Relaxed crystal structures

AlSnTaO6 (P42nm), relaxed in r2SCAN:
{"group": "P4_2nm", "cell": {"a": 4.632, "c": 9.104}, "sites": [["Sn", "2a", 0, 0, 0], ["Al", "2a", 0, 0, 0.3316], ["Ta", "2a", 0, 0, 0.6662], ["O", "4c", 0.3127, 0.3127, 0.9942], ["O", "4c", 0.2941, 0.2941, 0.3255], ["O", "4c", 0.3043, 0.3043, 0.6752]]}

LiAlSn2(BO3)4 (R-3), relaxed in r2SCAN:
{"group": "R-3", "cell": {"a": 4.662, "c": 29.47}, "sites": [["Al", "3a", 0, 0, 0], ["Li", "3b", 0, 0, 0.5], ["Sn", "6c", 0, 0, 0.2483], ["B", "6c", 0, 0, 0.122], ["B", "6c", 0, 0, 0.3714], ["O", "18f", -0.2967, -0.0067, 0.1213], ["O", "18f", 0.3052, 0.0167, 0.3712]]}

BeSn(BO3)2 (R-3), relaxed in r2SCAN:
{"group": "R-3", "cell": {"a": 4.552, "c": 14.156}, "sites": [["Be", "3a", 0, 0, 0], ["Sn", "3b", 0, 0, 0.5], ["B", "6c", 0, 0, 0.2564], ["O", "18f", 0.3126, 0.0214, 0.2545]]}

MgAl2SnO6 (R3), relaxed in r2SCAN:
{"group": "R3", "cell": {"a": 5.017, "c": 13.446}, "sites": [["Mg", "3a", 0, 0, 0.142], ["Sn", "3a", 0, 0, 0.3518], ["Al", "3a", 0, 0, 0.6475], ["Al", "3a", 0, 0, 0.8512], ["O", "9b", 0.3254, -0.001, 0.2498], ["O", "9b", 0.7172, 0.001, 0.7491]]}
